Relaxed structures: Pa-3 PtP2(100) on Pmc21 InGaN2(100) [wurtzite (11-20)]

1 cell of PtP2(100) on 1 of InGaN2(100), with [001] along [001]; the film is strained by +2.4% and −4.6% in the plane and +0.7% along its normal. The learned potential PET-MAD placed the film on the substrate, for up to three pairs of terminations. DFT then relaxed up to 6 Å on each side of the interface, with the rest of the substrate held and the rest of the film rigid, and the same atoms of each slab alone.

The interface (14 Ga, 14 In, 28 N, 32 P and 16 Pt atoms), relaxed in r2SCAN+rVV10:
104
Lattice="5.4497 0 0 0 5.8485 0 0 0 60.48" pbc="T T F"
N 1.891 2.066 7.844
N 4.616 3.784 7.84
Ga 0.09 2.215 8.167
Ga 2.816 3.635 8.167
In 2.705 0.974 9.479
In 5.43 4.876 9.478
N 4.872 1.088 9.584
N 2.149 4.763 9.585
N 1.956 2.067 11.207
N 4.682 3.783 11.204
Ga 0.01 2.002 11.257
Ga 2.736 3.847 11.257
In 2.726 1.012 12.892
N 4.896 1.078 12.892
In 0.001 4.837 12.892
N 2.172 4.771 12.892
Ga 0.007 1.987 14.562
N 1.951 2.085 14.562
N 4.676 3.763 14.562
Ga 2.732 3.862 14.562
In 2.726 1.012 16.233
N 4.896 1.078 16.233
In 0.001 4.837 16.233
N 2.172 4.771 16.233
Ga 0.007 1.987 17.904
N 1.951 2.085 17.904
N 4.676 3.763 17.904
Ga 2.732 3.862 17.904
In 2.726 1.012 19.574
N 4.896 1.078 19.574
In 0.001 4.837 19.574
N 2.172 4.771 19.574
Ga 0.007 1.987 21.245
N 1.951 2.085 21.245
N 4.676 3.763 21.245
Ga 2.732 3.862 21.245
In 2.726 1.012 22.915
N 4.896 1.078 22.915
In 0.001 4.837 22.915
N 2.172 4.771 22.915
Ga 0.007 1.987 24.586
N 1.951 2.085 24.586
N 4.676 3.763 24.586
Ga 2.732 3.862 24.586
In 2.733 0.975 26.23
In 0.008 4.872 26.231
N 4.894 1.109 26.271
N 2.17 4.738 26.272
N 1.953 2.002 27.905
Ga 0.018 2.08 27.9
Ga 2.743 3.765 27.9
N 4.678 3.844 27.905
In 2.643 0.919 29.622
N 4.837 1.319 29.602
N 2.112 4.524 29.602
In 5.369 4.926 29.623
P 5.182 2.016 31.184
P 2.458 3.826 31.183
Pt 1.826 1.52 31.953
Pt 4.551 4.322 31.952
P 3.986 0.769 32.551
P 1.262 5.072 32.551
P 1.243 2.146 34.18
P 3.968 3.695 34.179
Pt 4.546 1.452 34.811
Pt 1.821 4.389 34.81
P 2.388 0.805 35.443
P 5.113 5.036 35.442
P 5.107 2.116 37.03
P 2.384 3.725 37.029
Pt 1.81 1.456 37.674
Pt 4.536 4.382 37.672
P 3.965 0.798 38.314
P 1.238 5.035 38.314
P 1.238 2.114 39.905
P 3.962 3.723 39.904
Pt 4.535 1.458 40.547
Pt 1.808 4.382 40.548
P 2.385 0.802 41.192
P 5.103 5.042 41.19
P 5.107 2.116 42.781
P 2.384 3.725 42.779
Pt 1.81 1.456 43.424
Pt 4.536 4.382 43.422
P 3.965 0.798 44.064
P 1.238 5.035 44.065
P 1.238 2.114 45.655
P 3.962 3.723 45.654
Pt 4.535 1.458 46.297
Pt 1.808 4.382 46.298
P 2.385 0.802 46.942
P 5.103 5.042 46.94
P 5.108 2.132 48.53
P 2.384 3.713 48.528
Pt 1.801 1.467 49.153
Pt 4.526 4.378 49.153
P 3.951 0.794 49.787
P 1.226 5.051 49.785
P 1.237 2.123 51.475
P 3.961 3.728 51.475
Pt 4.514 1.413 51.939
Pt 1.786 4.434 51.937
P 2.423 0.736 52.659
P 5.148 5.113 52.662

The strained slab of Pa-3 PtP2(100) alone (32 P and 16 Pt atoms), relaxed in r2SCAN+rVV10:
48
Lattice="5.4497 0 0 0 5.8485 0 0 0 34.56" pbc="T T F"
P 5.224 2.151 6.582
P 2.499 3.681 6.582
Pt 1.854 1.492 7.344
Pt 4.579 4.341 7.343
P 4.031 0.812 7.806
P 1.307 5.021 7.806
P 1.244 2.114 9.452
P 3.97 3.718 9.451
Pt 4.547 1.444 10.088
Pt 1.822 4.389 10.088
P 2.396 0.787 10.731
P 5.121 5.046 10.73
P 5.114 2.111 12.325
P 2.392 3.72 12.324
Pt 1.817 1.451 12.969
Pt 4.543 4.377 12.967
P 3.973 0.793 13.609
P 1.245 5.031 13.609
P 1.246 2.11 15.2
P 3.97 3.718 15.199
Pt 4.542 1.453 15.842
Pt 1.816 4.377 15.843
P 2.392 0.798 16.487
P 5.111 5.037 16.485
P 5.114 2.111 18.076
P 2.392 3.72 18.074
Pt 1.817 1.451 18.719
Pt 4.543 4.377 18.717
P 3.973 0.793 19.359
P 1.245 5.031 19.359
P 1.246 2.11 20.95
P 3.97 3.718 20.949
Pt 4.542 1.453 21.592
Pt 1.816 4.377 21.593
P 2.392 0.798 22.237
P 5.111 5.037 22.235
P 5.116 2.127 23.825
P 2.392 3.708 23.823
Pt 1.809 1.462 24.448
Pt 4.534 4.373 24.448
P 3.958 0.789 25.082
P 1.234 5.046 25.079
P 1.245 2.118 26.77
P 3.969 3.723 26.77
Pt 4.522 1.409 27.234
Pt 1.794 4.429 27.232
P 2.431 0.731 27.954
P 5.156 5.109 27.957

The interface (14 Ga, 14 In, 28 N, 32 P and 16 Pt atoms), relaxed in r2SCAN+rVV10:
104
Lattice="5.4497 0 0 0 5.8485 0 0 0 60.48" pbc="T T F"
N 4.89 1.085 7.924
N 2.165 4.765 7.925
In 2.839 0.889 8.033
In 0.112 4.96 8.03
Ga 0.002 1.978 9.542
N 1.946 2.096 9.534
N 4.671 3.754 9.533
Ga 2.727 3.872 9.542
In 2.729 1.014 11.241
N 4.904 1.08 11.241
In 0.004 4.834 11.241
N 2.178 4.769 11.242
Ga 0.007 1.987 12.902
N 1.951 2.085 12.902
N 4.676 3.763 12.902
Ga 2.732 3.862 12.902
In 2.726 1.012 14.572
N 4.896 1.078 14.572
In 0.001 4.837 14.572
N 2.172 4.771 14.572
Ga 0.007 1.987 16.243
N 1.951 2.085 16.243
N 4.676 3.763 16.243
Ga 2.732 3.862 16.243
In 2.726 1.012 17.913
N 4.896 1.078 17.913
In 0.001 4.837 17.913
N 2.172 4.771 17.913
Ga 0.007 1.987 19.584
N 1.951 2.085 19.584
N 4.676 3.763 19.584
Ga 2.732 3.862 19.584
In 2.726 1.012 21.254
N 4.896 1.078 21.254
In 0.001 4.837 21.254
N 2.172 4.771 21.254
Ga 0.007 1.987 22.925
N 1.951 2.085 22.925
N 4.676 3.763 22.925
Ga 2.732 3.862 22.925
In 2.726 1.012 24.596
N 4.896 1.078 24.596
In 0.001 4.837 24.596
N 2.172 4.771 24.596
Ga 0.005 2.021 26.245
Ga 2.73 3.827 26.244
N 1.951 2.05 26.289
N 4.676 3.797 26.288
In 2.725 0.913 27.927
N 4.866 1.176 27.906
N 2.142 4.67 27.906
In 0 4.934 27.927
Ga 5.33 2.043 29.625
Ga 2.605 3.803 29.625
N 1.904 1.795 29.674
N 4.629 4.05 29.674
P 2.338 0.952 31.149
P 5.063 4.891 31.149
Pt 4.472 1.389 31.812
Pt 1.746 4.454 31.813
P 1.159 2.163 32.503
P 3.883 3.679 32.504
P 3.867 0.775 34.081
P 1.143 5.069 34.082
Pt 1.716 1.471 34.733
Pt 4.441 4.373 34.733
P 5.006 2.109 35.362
P 2.282 3.735 35.363
P 2.282 0.802 36.949
P 5.005 5.041 36.95
Pt 4.434 1.459 37.592
Pt 1.708 4.381 37.594
P 1.136 2.112 38.234
P 3.863 3.724 38.234
P 3.86 0.799 39.824
P 1.136 5.04 39.825
Pt 1.706 1.458 40.468
Pt 4.433 4.383 40.467
P 5.001 2.119 41.109
P 2.283 3.728 41.112
P 2.282 0.802 42.699
P 5.005 5.041 42.7
Pt 4.434 1.459 43.342
Pt 1.708 4.381 43.344
P 1.136 2.112 43.984
P 3.863 3.724 43.984
P 3.86 0.799 45.574
P 1.136 5.04 45.575
Pt 1.706 1.458 46.218
Pt 4.433 4.383 46.217
P 5.001 2.119 46.859
P 2.283 3.728 46.862
P 2.282 0.789 48.448
P 5.006 5.057 48.45
Pt 4.424 1.455 49.073
Pt 1.699 4.392 49.073
P 1.124 2.128 49.704
P 3.849 3.719 49.707
P 3.859 0.804 51.395
P 1.135 5.048 51.395
Pt 1.684 1.511 51.857
Pt 4.412 4.339 51.859
P 5.046 2.19 52.582
P 2.321 3.661 52.579
